Relaxed point defects in SnGe9 (I-4)

Each is one defect in a periodic cell, named by the atoms that it adds and removes. Nearby atoms may have rearranged, and its site needn't be the most stable one. Unless it was free, the lattice is the bulk crystal's, which may come from another functional.

One Sn vacancy (Ge45Sn4, charge -2), loosely relaxed in r2SCAN:
49
Lattice="0 9.1105 -5.7667 9.1105 0 -5.7667 -4.5552 -4.5552 -8.6501" pbc="T T T"
Ge 3.611 1.886 -17.369
Ge 5.528 2.624 -15.995
Ge 0.027 4.568 -15.909
Ge 1.978 0.912 -15.782
Ge 2.855 -1.048 -14.461
Sn 4.56 4.561 -14.458
Ge 0.908 2.742 -14.423
Ge -3.099 5.276 -13.256
Ge 0.999 -1.92 -13.083
Ge -0.979 1.925 -13.06
Ge 4.566 -0.049 -12.972
Ge 2.666 3.598 -12.903
Ge 6.424 5.561 -12.896
Ge 1.855 -3.749 -11.637
Ge 5.493 -1.912 -11.609
Ge -1.859 3.753 -11.605
Sn -0.007 -0.012 -11.549
Ge 3.677 1.782 -11.517
Ge 7.321 3.681 -11.531
Ge 1.801 5.477 -11.516
Ge 5.56 7.407 -11.433
Ge 7.672 8.368 -10.367
Ge 3.574 -2.638 -10.245
Ge 3.618 6.502 -10.164
Ge 5.549 2.648 -10.147
Ge -0.032 4.594 -10.102
Ge -1.882 -1.014 -10.012
Ge 7.154 -1.003 -10.019
Ge 1.897 0.954 -10.008
Ge -2.762 0.885 -8.659
Ge -1.008 -2.864 -8.58
Ge 2.747 -0.93 -8.639
Ge 6.43 0.902 -8.581
Ge 0.893 2.793 -8.643
Sn 4.566 4.579 -8.63
Ge -0.861 6.415 -8.567
Ge 2.69 8.188 -8.56
Ge 0.908 -1.925 -7.309
Ge -0.961 1.892 -7.286
Ge 4.574 -0.014 -7.223
Ge 8.394 1.463 -7.056
Ge 2.618 3.686 -7.111
Ge 0.731 7.633 -7.047
Ge 3.65 1.819 -5.775
Ge 1.702 5.609 -5.77
Sn -0.002 -0.015 -5.717
Ge 0.002 4.568 -4.288
Ge 1.939 0.969 -4.219
Ge 0.853 2.705 -2.814

One Sn vacancy (Ge45Sn4, charge -4), loosely relaxed in r2SCAN:
49
Lattice="0 9.1105 -5.7667 9.1105 0 -5.7667 -4.5552 -4.5552 -8.6501" pbc="T T T"
Ge 3.615 1.886 -17.394
Ge 5.522 2.626 -15.983
Ge 0.024 4.561 -15.911
Ge 1.959 0.938 -15.786
Ge 2.848 -1.024 -14.513
Ge 0.902 2.748 -14.433
Sn 4.564 4.556 -14.45
Ge -3.109 5.279 -13.237
Ge 1.002 -1.897 -13.083
Ge -0.989 1.915 -13.056
Ge 4.548 -0.036 -12.973
Ge 2.657 3.606 -12.898
Ge 6.447 5.553 -12.894
Ge 1.864 -3.736 -11.657
Ge 5.496 -1.899 -11.624
Sn -0.011 -0.007 -11.553
Ge -1.867 3.748 -11.628
Ge 3.669 1.792 -11.535
Ge 7.32 3.674 -11.538
Ge 1.806 5.487 -11.529
Ge 5.589 7.405 -11.464
Ge 7.69 8.38 -10.354
Ge 3.586 -2.646 -10.229
Ge 3.628 6.525 -10.16
Ge 5.548 2.63 -10.143
Ge -0.04 4.609 -10.095
Ge -1.895 -1.006 -10.004
Ge 7.175 -0.998 -10.01
Ge 1.9 0.955 -10.007
Ge 2.748 -0.929 -8.65
Ge -2.766 0.887 -8.664
Ge 0.901 2.79 -8.663
Sn 4.555 4.57 -8.652
Ge -1.022 -2.867 -8.61
Ge 6.447 0.904 -8.586
Ge -0.829 6.427 -8.563
Ge 2.667 8.174 -8.555
Ge 0.897 -1.926 -7.31
Ge -0.958 1.901 -7.29
Ge 4.581 -0.016 -7.218
Ge 2.629 3.649 -7.098
Ge 8.387 1.437 -6.964
Ge 0.735 7.64 -6.951
Ge 3.648 1.797 -5.775
Ge 1.704 5.57 -5.804
Sn 0.004 -0.003 -5.737
Ge 0.012 4.544 -4.276
Ge 1.926 0.966 -4.197
Ge 0.822 2.692 -2.798

One Sn vacancy (Ge45Sn4, charge -3, atomic moments summing to 0.7 μB), loosely relaxed in r2SCAN:
49
Lattice="0 9.1105 -5.7667 9.1105 0 -5.7667 -4.5552 -4.5552 -8.6501" pbc="T T T"
Ge 3.61 1.881 -17.378
Ge 5.525 2.623 -15.992
Ge 0.021 4.57 -15.91
Ge 1.967 0.926 -15.779
Ge 2.846 -1.034 -14.483
Sn 4.562 4.559 -14.456
Ge 0.898 2.748 -14.432
Ge -3.094 5.281 -13.237
Ge 1.003 -1.915 -13.076
Ge -0.986 1.92 -13.056
Ge 4.556 -0.048 -12.971
Ge 2.656 3.601 -12.903
Ge 6.438 5.56 -12.897
Ge 1.859 -3.747 -11.642
Ge 5.498 -1.905 -11.613
Sn -0.01 -0.011 -11.552
Ge -1.86 3.751 -11.613
Ge 3.67 1.786 -11.53
Ge 7.322 3.68 -11.533
Ge 1.799 5.48 -11.523
Ge 5.571 7.403 -11.448
Ge 7.671 8.366 -10.351
Ge 3.58 -2.639 -10.238
Ge 3.622 6.509 -10.167
Ge 5.545 2.64 -10.149
Ge -0.036 4.597 -10.097
Ge -1.892 -1.011 -10.009
Ge 7.162 -1 -10.007
Ge 1.897 0.955 -10.006
Ge -2.767 0.885 -8.662
Ge -1.014 -2.862 -8.592
Ge 2.751 -0.927 -8.644
Ge 6.436 0.909 -8.587
Ge 0.898 2.793 -8.65
Sn 4.562 4.576 -8.641
Ge -0.842 6.418 -8.568
Ge 2.684 8.179 -8.565
Ge 0.906 -1.924 -7.31
Ge -0.96 1.895 -7.285
Ge 4.583 -0.015 -7.221
Ge 2.627 3.666 -7.103
Ge 8.385 1.463 -7.023
Ge 0.74 7.635 -7.009
Ge 3.654 1.805 -5.774
Ge 1.707 5.591 -5.791
Sn -0.001 -0.012 -5.721
Ge 0.012 4.562 -4.285
Ge 1.936 0.968 -4.207
Ge 0.837 2.702 -2.813

One Ge vacancy (Ge44Sn5, charge -2), loosely relaxed in r2SCAN:
49
Lattice="0 9.1105 -5.7667 9.1105 0 -5.7667 -4.5552 -4.5552 -8.6501" pbc="T T T"
Ge 3.635 1.84 -17.296
Ge 5.577 2.687 -16.022
Ge 1.909 0.958 -15.773
Ge -0.037 4.648 -15.792
Sn 4.529 4.55 -14.46
Ge 2.792 -0.933 -14.422
Ge 0.881 2.776 -14.403
Sn -4.087 4.783 -14.053
Ge 0.955 -1.884 -13.069
Ge 4.616 -0.106 -12.963
Ge -1.018 1.997 -13.039
Ge 2.663 3.586 -12.893
Ge 6.451 5.514 -12.937
Ge 5.637 -2.137 -11.758
Ge -1.993 3.982 -11.777
Ge 7.324 3.644 -11.552
Ge 1.782 -3.653 -11.512
Sn -0.055 0.031 -11.524
Ge 3.678 1.737 -11.541
Ge 1.78 5.485 -11.535
Ge 5.516 7.344 -11.524
Ge 3.667 -2.614 -10.28
Ge 5.53 2.638 -10.179
Ge -0.08 4.556 -10.189
Ge 3.624 6.481 -10.196
Ge 7.146 -1.019 -10.083
Ge 7.33 8.248 -10.09
Ge 1.902 0.944 -10.025
Ge -1.869 -1.035 -9.95
Ge 2.744 -0.951 -8.663
Ge -2.774 0.9 -8.674
Ge 0.877 2.776 -8.682
Ge -0.873 6.373 -8.651
Ge 6.376 0.877 -8.642
Sn 4.555 4.556 -8.65
Ge 2.782 8.192 -8.603
Ge -1.292 -2.972 -8.343
Ge 0.861 -1.984 -7.396
Ge -0.949 1.864 -7.307
Ge 4.546 -0.008 -7.235
Ge 8.22 1.788 -7.225
Ge 0.904 7.329 -7.231
Ge 2.625 3.61 -7.138
Sn 0.021 -0.061 -5.76
Ge 3.635 1.79 -5.759
Ge 1.774 5.509 -5.777
Ge -0.011 4.575 -4.329
Ge 1.895 0.952 -4.222
Ge 0.896 2.783 -2.84

One Ge vacancy (Ge44Sn5, charge -4), loosely relaxed in r2SCAN:
49
Lattice="0 9.1105 -5.7667 9.1105 0 -5.7667 -4.5552 -4.5552 -8.6501" pbc="T T T"
Ge 3.647 1.836 -17.297
Ge 5.609 2.685 -16.02
Ge 1.91 0.954 -15.762
Ge -0.035 4.635 -15.785
Sn 4.541 4.543 -14.471
Ge 2.805 -0.923 -14.439
Ge 0.874 2.763 -14.414
Sn -4.099 4.774 -14.083
Ge 0.976 -1.892 -13.053
Ge -1.018 1.992 -13
Ge 4.604 -0.074 -12.928
Ge 2.647 3.615 -12.892
Ge 6.453 5.514 -12.919
Ge 5.63 -2.126 -11.822
Ge -2.002 4.027 -11.834
Ge 3.649 1.775 -11.559
Ge 7.32 3.646 -11.554
Ge 1.796 -3.658 -11.517
Sn -0.047 0.015 -11.528
Ge 1.754 5.493 -11.544
Ge 5.523 7.343 -11.522
Ge 3.687 -2.612 -10.27
Ge 5.52 2.633 -10.172
Ge -0.09 4.535 -10.17
Ge 3.61 6.476 -10.196
Ge 7.13 -1.031 -10.079
Ge 7.339 8.238 -10.068
Ge 1.903 0.947 -10.003
Ge -1.868 -1.042 -9.925
Ge 2.747 -0.958 -8.67
Ge -2.792 0.899 -8.688
Ge 6.386 0.868 -8.654
Ge 0.889 2.782 -8.676
Sn 4.552 4.557 -8.653
Ge -0.879 6.363 -8.664
Ge 2.776 8.196 -8.619
Ge -1.293 -2.979 -8.368
Ge 0.844 -1.969 -7.378
Ge -0.96 1.873 -7.302
Ge 4.555 -0.015 -7.221
Ge 8.229 1.788 -7.212
Ge 0.908 7.318 -7.223
Ge 2.634 3.598 -7.114
Sn 0 -0.047 -5.765
Ge 3.648 1.784 -5.757
Ge 1.787 5.501 -5.785
Ge -0.001 4.571 -4.321
Ge 1.893 0.953 -4.217
Ge 0.908 2.783 -2.848

One Ge vacancy (Ge44Sn5, charge -1, atomic moments summing to 0.6 μB), loosely relaxed in r2SCAN:
49
Lattice="0 9.1105 -5.7667 9.1105 0 -5.7667 -4.5552 -4.5552 -8.6501" pbc="T T T"
Ge 3.63 1.827 -17.292
Ge 5.555 2.667 -16.001
Ge 1.904 0.956 -15.777
Ge -0.027 4.656 -15.801
Sn 4.531 4.554 -14.454
Ge 2.776 -0.93 -14.432
Ge 0.89 2.781 -14.42
Sn -4.127 4.78 -13.989
Ge 0.951 -1.897 -13.083
Ge -0.983 1.944 -13.068
Ge 4.578 -0.055 -12.983
Ge 2.651 3.599 -12.89
Ge 6.453 5.518 -12.922
Ge -1.977 3.85 -11.764
Ge 5.507 -2.059 -11.749
Ge 1.768 -3.659 -11.521
Sn -0.041 0.008 -11.53
Ge 3.669 1.766 -11.528
Ge 7.333 3.646 -11.549
Ge 1.778 5.5 -11.538
Ge 5.513 7.342 -11.519
Ge 3.613 -2.625 -10.248
Ge 5.543 2.638 -10.176
Ge -0.085 4.58 -10.187
Ge 3.613 6.48 -10.189
Ge 7.309 8.232 -10.062
Ge -1.85 -1.033 -9.954
Ge 1.899 0.944 -10.03
Ge 2.758 -0.926 -8.657
Ge -2.77 0.885 -8.675
Ge 0.862 2.769 -8.698
Sn 4.551 4.557 -8.651
Ge 6.398 0.87 -8.646
Ge -0.882 6.393 -8.629
Ge 2.793 8.208 -8.605
Ge -1.214 -2.946 -8.361
Ge 0.894 -1.962 -7.397
Ge -0.959 1.87 -7.313
Ge 4.565 -0.011 -7.237
Ge 8.25 1.809 -7.226
Ge 2.616 3.598 -7.157
Ge 0.943 7.333 -7.215
Sn 0.026 -0.058 -5.778
Ge 3.631 1.783 -5.774
Ge 1.781 5.489 -5.78
Ge -1.95 -1.036 -4.345
Ge -0.003 4.574 -4.324
Ge 1.896 0.952 -4.227
Ge 0.925 2.786 -2.843

One Ge vacancy (Ge44Sn5, charge -3, atomic moments summing to 0.7 μB), loosely relaxed in r2SCAN:
49
Lattice="0 9.1105 -5.7667 9.1105 0 -5.7667 -4.5552 -4.5552 -8.6501" pbc="T T T"
Ge 3.64 1.839 -17.298
Ge 5.591 2.686 -16.02
Ge 1.908 0.958 -15.769
Ge -0.036 4.644 -15.79
Sn 4.536 4.546 -14.465
Ge 2.799 -0.927 -14.432
Ge 0.877 2.772 -14.409
Sn -4.092 4.782 -14.067
Ge 0.966 -1.886 -13.061
Ge -1.02 1.991 -13.024
Ge 4.611 -0.094 -12.946
Ge 2.656 3.596 -12.891
Ge 6.453 5.516 -12.927
Ge 5.633 -2.135 -11.786
Ge -1.993 3.997 -11.8
Ge 7.322 3.645 -11.554
Ge 1.79 -3.654 -11.516
Sn -0.052 0.023 -11.527
Ge 3.666 1.753 -11.547
Ge 1.769 5.486 -11.538
Ge 5.52 7.347 -11.524
Ge 3.676 -2.613 -10.272
Ge 5.527 2.635 -10.174
Ge -0.084 4.546 -10.177
Ge 3.618 6.481 -10.196
Ge 7.138 -1.026 -10.08
Ge 7.335 8.245 -10.079
Ge 1.901 0.946 -10.014
Ge -1.87 -1.037 -9.938
Ge 2.743 -0.953 -8.667
Ge -2.783 0.9 -8.681
Ge 0.881 2.778 -8.68
Sn 4.553 4.557 -8.653
Ge -0.876 6.369 -8.657
Ge 6.381 0.872 -8.649
Ge 2.779 8.196 -8.611
Ge -1.293 -2.974 -8.358
Ge 0.853 -1.979 -7.385
Ge -0.954 1.866 -7.302
Ge 4.549 -0.01 -7.23
Ge 8.223 1.788 -7.218
Ge 0.906 7.326 -7.226
Ge 2.63 3.604 -7.128
Sn 0.011 -0.057 -5.761
Ge 3.642 1.788 -5.758
Ge 1.778 5.504 -5.785
Ge -0.006 4.573 -4.324
Ge 1.894 0.954 -4.219
Ge 0.901 2.783 -2.844

One interstitial Sn atom (Ge45Sn6, charge +2), relaxed in r2SCAN:
51
Lattice="0 9.1105 -5.7667 9.1105 0 -5.7667 -4.5552 -4.5552 -8.6501" pbc="T T T"
Ge 3.698 1.842 -17.31
Ge 5.559 2.735 -15.983
Ge 1.869 1.121 -15.847
Ge -0.084 4.575 -15.783
Ge 2.663 -0.811 -14.572
Ge 0.935 2.838 -14.375
Sn 4.584 4.565 -14.39
Ge 0.901 -1.853 -13.083
Ge -0.926 1.931 -13.077
Sn 4.6 0.178 -12.964
Ge 3.664 -2.664 -12.911
Ge 2.655 3.71 -12.856
Ge -2.604 5.515 -12.905
Ge 6.48 5.558 -12.882
Ge -1.733 3.67 -11.563
Ge 1.778 5.568 -11.55
Ge 5.475 7.358 -11.56
Ge 1.696 -3.647 -11.467
Sn 0.045 0.071 -11.536
Ge 7.332 3.706 -11.542
Ge 5.618 -1.765 -11.399
Ge 3.603 1.987 -11.404
Ge 3.611 6.514 -10.214
Ge 3.603 -2.618 -10.083
Ge -1.862 -0.899 -10.053
Ge 5.555 2.75 -10.142
Ge 0.029 4.597 -10.112
Ge 1.892 1.038 -9.959
Ge 7.217 8.167 -10.018
Ge -2.618 1.025 -8.765
Ge -0.906 -2.663 -8.664
Ge 6.339 0.955 -8.664
Sn 4.544 4.638 -8.662
Ge 2.782 8.236 -8.692
Ge 2.764 -0.82 -8.643
Ge 0.937 2.85 -8.628
Ge -0.886 6.334 -8.648
Ge 1.053 7.092 -7.373
Ge 0.958 -1.826 -7.306
Ge 8.172 1.923 -7.34
Ge -0.918 1.998 -7.297
Ge 4.575 0.031 -7.212
Ge 2.702 3.617 -7.114
Sn 0.085 8.992 -5.894
Sn 0.029 0.085 -5.798
Ge 3.622 1.784 -5.777
Ge 1.844 5.451 -5.751
Ge 0.011 4.6 -4.337
Ge -1.751 -0.88 -4.157
Ge 1.898 1.001 -4.22
Ge 0.927 2.828 -2.892

One interstitial Sn atom (Ge45Sn6, charge -2), loosely relaxed in r2SCAN:
51
Lattice="0 9.1105 -5.7667 9.1105 0 -5.7667 -4.5552 -4.5552 -8.6501" pbc="T T T"
Ge 3.61 1.808 -17.296
Ge 5.484 2.661 -15.961
Ge 0.052 4.518 -15.861
Ge 1.908 0.957 -15.729
Ge 0.926 2.762 -14.379
Sn 4.532 4.562 -14.429
Ge 2.729 -0.846 -14.304
Ge 0.771 -1.958 -13.266
Ge 4.574 0.028 -12.963
Ge -0.939 1.861 -13.031
Ge 2.68 3.556 -12.861
Ge -2.693 5.485 -12.917
Ge 6.453 5.462 -12.88
Ge 1.726 -3.608 -11.623
Ge 5.408 -1.835 -11.559
Ge -1.817 3.626 -11.58
Ge 1.767 5.432 -11.579
Ge 5.462 7.278 -11.551
Sn 0.113 -0.033 -11.542
Ge 3.666 1.777 -11.487
Ge 7.328 3.619 -11.517
Sn 9.069 9.071 -11.548
Ge 3.55 -2.73 -10.276
Ge 3.602 6.372 -10.197
Ge 5.519 2.639 -10.137
Ge -0.044 4.556 -10.147
Ge 7.162 8.146 -9.997
Ge -1.818 -0.845 -9.931
Ge 1.92 0.964 -9.948
Ge -0.969 -2.833 -8.71
Ge 2.803 -1.002 -8.739
Ge 0.915 2.841 -8.691
Ge -0.98 6.323 -8.703
Ge 6.296 0.856 -8.64
Ge -2.775 0.984 -8.622
Sn 4.547 4.509 -8.587
Ge 2.833 8.056 -8.592
Ge 0.964 -2.045 -7.461
Ge -0.953 1.979 -7.361
Ge 4.486 -0.056 -7.188
Ge 8.052 1.966 -7.18
Ge 0.927 7.062 -7.244
Ge 2.651 3.483 -7.074
Sn 0.202 0.023 -6.12
Ge 2.687 1.218 -6.077
Ge 1.824 5.36 -5.731
Ge -1.912 -0.95 -4.387
Ge -0.009 4.564 -4.293
Ge 3.043 1.502 -3.641
Sn 0.501 0.29 -3.37
Ge 0.903 2.922 -2.709

One interstitial Sn atom (Ge45Sn6, charge -4), loosely relaxed in r2SCAN:
51
Lattice="0 9.1105 -5.7667 9.1105 0 -5.7667 -4.5552 -4.5552 -8.6501" pbc="T T T"
Sn 4.503 4.518 -20.118
Ge 3.568 1.8 -17.301
Ge 5.43 2.689 -15.975
Ge 1.838 0.834 -15.85
Ge 0.094 4.685 -15.693
Ge 0.988 2.663 -14.495
Ge 2.763 -0.94 -14.414
Sn 4.775 4.639 -14.337
Ge -0.917 1.903 -13.089
Ge 0.963 -1.895 -13.001
Ge 4.588 -0.047 -12.967
Ge 2.822 3.464 -12.973
Ge -2.678 5.514 -12.857
Ge 6.373 5.995 -12.575
Ge 0.849 4.777 -12.493
Ge 7.168 3.795 -11.578
Ge 5.517 -1.779 -11.463
Sn -0.009 0.019 -11.492
Ge 3.693 1.696 -11.5
Ge -1.812 3.609 -11.531
Ge 1.866 -3.588 -11.424
Ge 4.094 5.381 -11.172
Ge 4.699 7.72 -10.638
Sn 1.845 6.626 -10.423
Ge 3.665 -2.61 -10.068
Ge 5.575 2.488 -10.123
Ge 0.038 4.478 -10.108
Ge -1.96 -0.896 -9.967
Ge 7.068 8.154 -9.972
Ge 1.922 0.92 -9.936
Sn 4.535 4.466 -8.759
Ge -2.805 0.994 -8.662
Ge -0.909 -2.642 -8.558
Ge 6.384 0.788 -8.579
Ge 0.907 2.746 -8.616
Ge 3.014 8.377 -8.624
Ge 2.847 -0.865 -8.533
Ge -0.835 6.275 -8.541
Ge 8.175 1.873 -7.267
Ge -1.037 2.029 -7.253
Ge 1.076 7.332 -7.311
Ge 1.006 -1.789 -7.195
Ge 2.636 3.687 -7.12
Ge 4.594 -0.023 -6.988
Ge 3.622 1.899 -5.758
Ge 1.759 5.536 -5.76
Sn 0.001 0.156 -5.723
Ge -0.073 4.603 -4.364
Ge -1.786 -1.01 -4.172
Ge 1.928 1.092 -4.141
Ge 0.857 2.887 -2.869

One interstitial Sn atom (Ge45Sn6, charge -1, atomic moments summing to 0.5 μB), loosely relaxed in r2SCAN:
51
Lattice="0 9.1105 -5.7667 9.1105 0 -5.7667 -4.5552 -4.5552 -8.6501" pbc="T T T"
Ge 3.602 1.807 -17.296
Ge 5.475 2.659 -15.967
Ge 0.083 4.501 -15.832
Ge 1.898 0.949 -15.741
Sn 4.516 4.563 -14.454
Ge 0.945 2.743 -14.365
Ge 2.733 -0.846 -14.322
Ge 0.77 -1.979 -13.297
Ge 4.571 0.029 -12.968
Ge -0.945 1.868 -13.047
Ge 2.688 3.567 -12.863
Ge -2.676 5.48 -12.92
Ge 6.434 5.484 -12.917
Ge 1.724 -3.61 -11.636
Ge 5.426 -1.826 -11.58
Sn 0.082 -0.043 -11.572
Ge -1.824 3.616 -11.579
Ge 1.757 5.435 -11.582
Ge 3.671 1.786 -11.499
Ge 7.308 3.646 -11.542
Ge 5.448 7.269 -11.545
Sn 9.083 9.054 -11.536
Ge 3.563 -2.704 -10.295
Ge 5.52 2.65 -10.151
Ge -0.045 4.546 -10.157
Ge 3.59 6.358 -10.202
Ge 1.913 0.956 -9.991
Ge 7.159 8.136 -10.005
Ge -1.833 -0.856 -9.936
Ge 2.784 -0.987 -8.754
Ge -0.958 -2.831 -8.708
Ge 0.887 2.811 -8.71
Ge -0.95 6.319 -8.708
Ge 6.307 0.877 -8.647
Ge -2.792 0.98 -8.636
Sn 4.535 4.49 -8.583
Ge 2.871 8.035 -8.578
Ge 0.959 -2.017 -7.443
Ge -0.979 1.979 -7.36
Ge 4.479 -0.076 -7.206
Ge 8.064 1.955 -7.178
Ge 0.95 7.053 -7.244
Ge 2.613 3.466 -7.092
Sn 0.166 0.037 -6.082
Ge 2.796 1.27 -5.939
Ge 1.822 5.346 -5.73
Ge -1.895 -0.954 -4.381
Ge -0.037 4.581 -4.319
Ge 3.082 1.525 -3.478
Sn 0.522 0.289 -3.308
Ge 0.876 2.951 -2.732

One interstitial Sn atom (Ge45Sn6, charge -3, atomic moments summing to 0.5 μB), loosely relaxed in r2SCAN:
51
Lattice="0 9.1105 -5.7667 9.1105 0 -5.7667 -4.5552 -4.5552 -8.6501" pbc="T T T"
Sn 4.548 4.522 -20.147
Ge 3.573 1.799 -17.302
Ge 5.437 2.659 -15.966
Ge 1.842 0.847 -15.846
Ge 0.112 4.667 -15.729
Ge 0.981 2.664 -14.482
Ge 2.763 -0.925 -14.411
Sn 4.743 4.602 -14.359
Ge -0.925 1.895 -13.09
Ge 0.97 -1.878 -12.998
Ge 4.576 -0.036 -12.956
Ge 2.8 3.488 -12.947
Ge -2.673 5.519 -12.84
Ge 6.353 5.867 -12.599
Ge 0.794 4.8 -12.497
Ge 5.512 -1.769 -11.458
Sn -0.009 0.023 -11.485
Ge 3.693 1.714 -11.492
Ge -1.83 3.594 -11.535
Ge 7.194 3.746 -11.549
Ge 1.885 -3.562 -11.424
Ge 4.065 5.395 -11.149
Ge 4.836 7.702 -10.7
Sn 1.797 6.577 -10.423
Ge 3.674 -2.607 -10.058
Ge 5.57 2.487 -10.096
Ge -0.018 4.468 -10.08
Ge -1.953 -0.905 -9.963
Ge 7.142 8.201 -9.953
Ge 1.925 0.931 -9.938
Sn 4.544 4.473 -8.747
Ge 3.055 8.401 -8.74
Ge -0.922 -2.676 -8.577
Ge -2.797 0.973 -8.641
Ge 0.913 2.749 -8.61
Ge 2.835 -0.861 -8.532
Ge 6.378 0.78 -8.547
Ge -0.852 6.261 -8.516
Ge 1.107 7.328 -7.365
Ge 8.171 1.883 -7.257
Ge -1.015 2.002 -7.254
Ge 0.951 -1.759 -7.228
Ge 2.639 3.701 -7.125
Ge 4.559 0.022 -6.983
Ge 1.762 5.549 -5.778
Sn -0.009 0.152 -5.684
Ge 3.619 1.938 -5.746
Ge -0.058 4.614 -4.367
Ge 1.923 1.132 -4.152
Ge -1.806 -1.024 -4.15
Ge 0.852 2.898 -2.857

One interstitial Ge atom (Ge46Sn5, charge -2), loosely relaxed in r2SCAN:
51
Lattice="0 9.1105 -5.7667 9.1105 0 -5.7667 -4.5552 -4.5552 -8.6501" pbc="T T T"
Ge 3.608 1.816 -17.303
Ge 5.483 2.658 -15.953
Ge 0.012 4.532 -15.853
Ge 1.893 0.949 -15.76
Sn 4.477 4.565 -14.465
Ge 0.912 2.746 -14.411
Ge 2.709 -0.862 -14.34
Ge 0.751 -1.978 -13.309
Ge -0.966 1.867 -13.067
Ge 4.555 -0.003 -12.978
Ge 2.655 3.536 -12.883
Ge -2.71 5.494 -12.907
Ge 6.424 5.469 -12.948
Ge 1.699 -3.615 -11.645
Sn 0.036 -0.05 -11.578
Ge -1.828 3.621 -11.587
Ge 7.294 3.627 -11.581
Ge 1.753 5.41 -11.6
Ge 5.472 7.273 -11.574
Sn 9.084 9.077 -11.576
Ge 5.45 -1.805 -11.529
Ge 3.654 1.76 -11.512
Ge 3.536 -2.687 -10.297
Ge 5.516 2.633 -10.165
Ge 3.6 6.348 -10.244
Ge -0.041 4.529 -10.15
Ge -1.897 -0.87 -9.956
Ge 1.893 0.934 -9.99
Ge 7.168 8.15 -10.017
Ge -0.98 -2.794 -8.674
Ge 2.762 -0.994 -8.719
Ge 6.338 0.846 -8.698
Ge 0.87 2.778 -8.694
Ge -0.973 6.323 -8.739
Ge -2.784 0.97 -8.608
Sn 4.543 4.498 -8.618
Ge 2.777 8.001 -8.628
Ge 0.935 -1.97 -7.372
Ge -0.922 1.883 -7.279
Ge 0.894 7.046 -7.261
Ge 4.531 -0.069 -7.246
Ge 8.028 1.946 -7.207
Ge 2.626 3.491 -7.123
Sn 0.474 0.144 -5.888
Ge 3.058 1.397 -5.866
Ge 1.801 5.357 -5.762
Ge -1.767 -0.902 -4.435
Ge -0.063 4.581 -4.347
Ge 2.977 1.481 -3.309
Ge 0.619 0.303 -3.186
Ge 0.805 2.896 -2.781

One interstitial Ge atom (Ge46Sn5, charge -4), loosely relaxed in r2SCAN:
51
Lattice="0 9.1105 -5.7667 9.1105 0 -5.7667 -4.5552 -4.5552 -8.6501" pbc="T T T"
Ge 3.574 1.965 -17.164
Ge 5.523 2.683 -15.915
Ge 0.011 4.609 -15.813
Ge 1.894 1.036 -15.676
Ge 2.742 -0.9 -14.402
Sn 4.586 4.609 -14.411
Ge 0.892 2.843 -14.338
Ge 0.923 -1.923 -13.086
Ge 4.565 0.113 -13.069
Ge -0.967 2.008 -12.958
Ge 2.672 3.676 -12.858
Ge 6.527 5.583 -12.907
Ge -2.006 3.81 -11.664
Ge 5.416 -1.699 -11.598
Sn -0.018 -0.027 -11.567
Ge 5.602 7.47 -11.639
Ge 1.797 -3.603 -11.532
Ge 3.643 1.836 -11.549
Ge 7.423 3.788 -11.473
Ge 1.81 5.518 -11.49
Ge 5.557 2.752 -10.258
Ge 3.784 6.615 -10.316
Ge 3.607 -2.6 -10.18
Ge -0.194 4.585 -10.249
Ge 7.321 8.287 -10.052
Ge -1.965 -0.881 -10.023
Ge 7.143 -0.885 -10
Ge 1.843 1.032 -10.019
Ge -0.188 2.28 -9.217
Ge 2.22 4.056 -8.792
Sn 4.709 4.723 -8.752
Ge -0.974 -2.697 -8.666
Ge 2.737 -0.847 -8.688
Ge 6.334 1.053 -8.696
Ge -0.886 6.39 -8.722
Ge -2.541 1.06 -8.569
Ge 2.856 8.118 -8.601
Ge 1.404 6.311 -7.776
Ge -2.86 -3.511 -7.298
Ge 0.947 -1.879 -7.315
Ge 4.56 0.075 -7.276
Ge 8.137 1.877 -7.231
Ge -0.052 2.372 -6.802
Ge 2.177 3.305 -6.507
Sn 0.103 8.865 -6.077
Sn -0.023 0.002 -5.741
Ge 3.613 1.611 -5.602
Ge 1.778 5.48 -5.502
Ge 1.844 0.824 -4.074
Ge -0.076 4.717 -4.098
Ge 0.861 2.77 -2.845

One interstitial Ge atom (Ge46Sn5, charge +1, atomic moments summing to 0.5 μB), loosely relaxed in r2SCAN:
51
Lattice="0 9.1105 -5.7667 9.1105 0 -5.7667 -4.5552 -4.5552 -8.6501" pbc="T T T"
Sn 4.555 4.532 -20.123
Ge 3.618 1.818 -17.275
Ge 5.493 2.67 -15.938
Ge -0.015 4.592 -15.851
Ge 1.866 1.02 -15.753
Ge 2.734 -0.807 -14.404
Ge 0.884 2.81 -14.404
Sn 4.508 4.554 -14.416
Ge 0.983 -1.871 -13.051
Ge 4.538 0.034 -12.978
Ge -0.938 1.91 -13.036
Ge 2.635 3.589 -12.87
Ge -2.64 5.515 -12.875
Ge 6.402 5.482 -12.871
Ge 5.372 -1.814 -11.587
Ge 1.763 -3.633 -11.545
Sn 0.008 0.008 -11.518
Ge 3.639 1.797 -11.517
Ge -1.805 3.641 -11.532
Ge 7.304 3.654 -11.527
Ge 1.773 5.452 -11.54
Ge 5.464 7.311 -11.525
Ge 3.565 -2.665 -10.188
Ge 5.508 2.667 -10.167
Ge 3.589 6.43 -10.203
Ge -0.002 4.528 -10.105
Ge -1.892 -0.914 -9.971
Ge 1.907 0.961 -9.985
Ge 7.174 8.157 -9.979
Ge 2.778 -0.907 -8.675
Ge -2.789 0.935 -8.651
Ge 6.361 0.912 -8.675
Ge 2.785 8.165 -8.659
Ge -0.928 -2.736 -8.648
Ge 0.909 2.762 -8.64
Sn 4.563 4.571 -8.644
Ge -0.953 6.259 -8.644
Ge 0.988 -1.941 -7.332
Ge -0.979 1.941 -7.308
Ge 4.593 -0.049 -7.236
Ge 8.153 1.959 -7.236
Ge 0.961 7.04 -7.209
Ge 2.663 3.597 -7.132
Sn 0.024 -0.007 -5.877
Ge 3.78 1.817 -5.869
Ge 1.827 5.37 -5.66
Ge -1.946 -1.021 -4.309
Ge 2.021 1.063 -4.341
Ge -0.051 4.573 -4.284
Ge 0.181 -0.095 -2.952
Ge 0.943 2.817 -2.874
